Relaxed crystal structures

KMo2O4 (P-1), relaxed in r2SCAN:
{"group": "P-1", "cell": {"a": 5.741, "b": 5.065, "c": 6.881, "alpha": 78.72, "beta": 79.73, "gamma": 87.33}, "sites": [["K", "2i", 0.2403, 0.6866, 0.5045], ["Mo", "2i", 0.1124, 0.2138, -0.0001], ["Mo", "2i", 0.6646, 0.2324, 0.0088], ["O", "2i", 0.8544, 0.0141, 0.2203], ["O", "2i", 0.3574, 0.0345, 0.1701], ["O", "2i", 0.0894, 0.5275, 0.1767], ["O", "2i", 0.5922, 0.5444, 0.1569]]}

K2MgMo3O8 (R3m), relaxed in r2SCAN:
{"group": "R3m", "cell": {"a": 5.843, "c": 19.476}, "sites": [["K", "3a", 0, 0, 0.1654], ["K", "3a", 0, 0, 0.8327], ["Mg", "3a", 0, 0, -0.0008], ["Mo", "9b", 0.4809, 0.5191, 0.0057], ["O", "3a", 0, 0, 0.4125], ["O", "3a", 0, 0, 0.6221], ["O", "9b", 0.832, 0.168, 0.0564], ["O", "9b", 0.1701, 0.8299, 0.9428]]}

Pb2Mo3O8 (R3m), relaxed in r2SCAN:
{"group": "R3m", "cell": {"a": 5.76, "c": 20.13}, "sites": [["Pb", "3a", 0, 0, 0.135], ["Pb", "3a", 0, 0, 0.8821], ["Mo", "9b", 0.4817, 0.5183, 0.0139], ["O", "3a", 0, 0, 0.4185], ["O", "3a", 0, 0, 0.6311], ["O", "9b", 0.8283, 0.1717, 0.0654], ["O", "9b", 0.1727, 0.8273, 0.9526]]}

K2Mg3Mo6O16 (P-3m1), relaxed in r2SCAN:
{"group": "P-3m1", "cell": {"a": 5.802, "c": 11.7}, "sites": [["K", "2d", "1/3", "2/3", 0.5122], ["Mg", "1a", 0, 0, 0], ["Mg", "2d", "1/3", "2/3", 0.9305], ["Mo", "6i", 0.1872, 0.8128, 0.2225], ["O", "2d", "1/3", "2/3", 0.0972], ["O", "6i", 0.8475, 0.1525, 0.1216], ["O", "6i", 0.4934, 0.5066, 0.3232], ["O", "2c", 0, 0, 0.3054]]}

Rb2Mg3Mo6O16 (P-3m1), relaxed in r2SCAN:
{"group": "P-3m1", "cell": {"a": 5.81, "c": 12.019}, "sites": [["Rb", "2d", "1/3", "2/3", 0.5118], ["Mg", "1a", 0, 0, 0], ["Mg", "2d", "1/3", "2/3", 0.9319], ["Mo", "6i", 0.1873, 0.8127, 0.2163], ["O", "2d", "1/3", "2/3", 0.0943], ["O", "6i", 0.8476, 0.1524, 0.1183], ["O", "6i", 0.4934, 0.5066, 0.3141], ["O", "2c", 0, 0, 0.2976]]}

Mg3SnMo6O16 (R-3m), relaxed in r2SCAN:
{"group": "R-3m", "cell": {"a": 5.776, "c": 33.318}, "sites": [["Mg", "3a", 0, 0, 0], ["Mg", "6c", 0, 0, 0.3572], ["Sn", "3b", 0, 0, 0.5], ["Mo", "18h", 0.1469, 0.8531, 0.7452], ["O", "6c", 0, 0, 0.1072], ["O", "6c", 0, 0, 0.2986], ["O", "18h", 0.1523, 0.8477, 0.0426], ["O", "18h", 0.1649, 0.8351, 0.2203]]}

PbMg3Mo6O16 (R-3m), relaxed in r2SCAN:
{"group": "R-3m", "cell": {"a": 5.782, "c": 33.79}, "sites": [["Mg", "3a", 0, 0, 0], ["Mg", "6c", 0, 0, 0.357], ["Pb", "3b", 0, 0, 0.5], ["Mo", "18h", 0.1467, 0.8533, 0.7441], ["O", "6c", 0, 0, 0.1058], ["O", "6c", 0, 0, 0.2992], ["O", "18h", 0.1524, 0.8476, 0.042], ["O", "18h", 0.1635, 0.8365, 0.2218]]}

Rb2Zn3Mo6O16 (P-3m1), relaxed in r2SCAN:
{"group": "P-3m1", "cell": {"a": 5.806, "c": 12.067}, "sites": [["Rb", "2d", "1/3", "2/3", 0.5119], ["Zn", "1a", 0, 0, 0], ["Zn", "2d", "1/3", "2/3", 0.9345], ["Mo", "6i", 0.1876, 0.8124, 0.2175], ["O", "2d", "1/3", "2/3", 0.0964], ["O", "6i", 0.8467, 0.1533, 0.1198], ["O", "6i", 0.4934, 0.5066, 0.3149], ["O", "2c", 0, 0, 0.2979]]}

BaMg3Mo6O16 (R-3m), relaxed in r2SCAN:
{"group": "R-3m", "cell": {"a": 5.832, "c": 35.03}, "sites": [["Ba", "3b", 0, 0, 0.5], ["Mg", "3a", 0, 0, 0], ["Mg", "6c", 0, 0, 0.2667], ["Mo", "18h", 0.1865, 0.8135, 0.0712], ["O", "6c", 0, 0, 0.3645], ["O", "18h", 0.844, 0.156, 0.0408], ["O", "18h", 0.4993, 0.5007, 0.1051], ["O", "6c", 0, 0, 0.0995]]}

Rb2Mg3Mo6O16 (P-3m1), relaxed in r2SCAN:
{"group": "P-3m1", "cell": {"a": 5.789, "c": 11.736}, "sites": [["Rb", "2d", "1/3", "2/3", 0.5145], ["Mg", "1a", 0, 0, 0], ["Mg", "2d", "1/3", "2/3", 0.9564], ["Mo", "6i", 0.1504, 0.8496, 0.2252], ["O", "2d", "1/3", "2/3", 0.1256], ["O", "6i", 0.8442, 0.1558, 0.1105], ["O", "6i", 0.4924, 0.5076, 0.3043], ["O", "2c", 0, 0, 0.3472]]}

Rb2Mg3Mo6O16 (P63/mmc), relaxed in r2SCAN:
{"group": "P6_3/mmc", "cell": {"a": 5.804, "c": 24.066}, "sites": [["Rb", "2c", "1/3", "2/3", 0.25], ["Rb", "2d", "1/3", "2/3", 0.75], ["Mg", "2a", 0, 0, 0], ["Mg", "4f", "1/3", "2/3", 0.966], ["Mo", "12k", 0.1872, 0.3744, 0.1081], ["O", "4f", "1/3", "2/3", 0.0471], ["O", "12k", 0.8477, 0.6954, 0.0591], ["O", "12k", 0.4941, 0.9882, 0.1569], ["O", "4e", 0, 0, 0.1488]]}

Rb2Mg7Mo12O32 (R-3m), relaxed in r2SCAN:
{"group": "R-3m", "cell": {"a": 5.795, "c": 65.73}, "sites": [["Rb", "6c", 0, 0, 0.1646], ["Mg", "3a", 0, 0, 0], ["Mg", "6c", 0, 0, 0.3458], ["Mg", "6c", 0, 0, 0.4102], ["Mg", "6c", 0, 0, 0.0865], ["Mo", "18h", 0.8124, 0.1876, 0.0396], ["Mo", "18h", 0.5212, 0.4788, 0.1148], ["O", "6c", 0, 0, 0.316], ["O", "18h", 0.1517, 0.8483, 0.0216], ["O", "6c", 0, 0, 0.0553], ["O", "18h", 0.4989, 0.5011, 0.0567], ["O", "6c", 0, 0, 0.2402], ["O", "18h", 0.1793, 0.8207, 0.0967], ["O", "6c", 0, 0, 0.4627], ["O", "18h", 0.828, 0.172, 0.1326]]}

Rb2Mg7Mo12O32 (P3m1), relaxed in r2SCAN:
{"group": "P3m1", "cell": {"a": 5.787, "c": 21.931}, "sites": [["Rb", "1c", "2/3", "1/3", 0.7157], ["Rb", "1b", "1/3", "2/3", 0.7281], ["Mg", "1a", 0, 0, -0.0012], ["Mg", "1c", "2/3", "1/3", 0.0361], ["Mg", "1b", "1/3", "2/3", 0.9618], ["Mg", "1c", "2/3", "1/3", 0.2283], ["Mg", "1a", 0, 0, 0.2577], ["Mg", "1a", 0, 0, 0.4537], ["Mg", "1c", "2/3", "1/3", 0.4824], ["Mo", "3d", 0.8126, 0.1874, 0.8809], ["Mo", "3d", 0.1875, 0.8125, 0.1185], ["Mo", "3d", 0.4783, 0.5217, 0.3443], ["Mo", "3d", 0.1872, 0.8128, 0.5695], ["O", "1c", "2/3", "1/3", 0.9481], ["O", "3d", 0.1522, 0.8478, 0.9358], ["O", "1a", 0, 0, 0.8368], ["O", "3d", 0.5055, 0.4945, 0.8278], ["O", "1b", "1/3", "2/3", 0.0521], ["O", "3d", 0.8479, 0.1521, 0.0654], ["O", "1a", 0, 0, 0.1662], ["O", "3d", 0.5006, 0.4994, 0.1709], ["O", "1b", "1/3", "2/3", 0.2796], ["O", "3d", 0.8202, 0.1798, 0.2909], ["O", "1c", "2/3", "1/3", 0.3913], ["O", "3d", 0.1655, 0.8345, 0.3962], ["O", "1b", "1/3", "2/3", 0.5047], ["O", "3d", 0.8456, 0.1544, 0.5163], ["O", "1a", 0, 0, 0.614], ["O", "3d", 0.4943, 0.5057, 0.6234]]}

Rb2Mg7Mo12O32 (P-3m1), relaxed in r2SCAN:
{"group": "P-3m1", "cell": {"a": 5.786, "c": 22.118}, "sites": [["Rb", "2d", "1/3", "2/3", 0.5098], ["Mg", "1a", 0, 0, 0], ["Mg", "2c", 0, 0, 0.1893], ["Mg", "2d", "1/3", "2/3", 0.2262], ["Mg", "2d", "1/3", "2/3", 0.7379], ["Mo", "6i", 0.5196, 0.4804, 0.1077], ["Mo", "6i", 0.1456, 0.8544, 0.3438], ["O", "6i", 0.8348, 0.1652, 0.0566], ["O", "2d", "1/3", "2/3", 0.0652], ["O", "6i", 0.1813, 0.8187, 0.162], ["O", "2d", "1/3", "2/3", 0.8265], ["O", "2c", 0, 0, 0.2775], ["O", "6i", 0.4859, 0.5141, 0.2903], ["O", "2d", "1/3", "2/3", 0.3879], ["O", "6i", 0.8392, 0.1608, 0.3969]]}
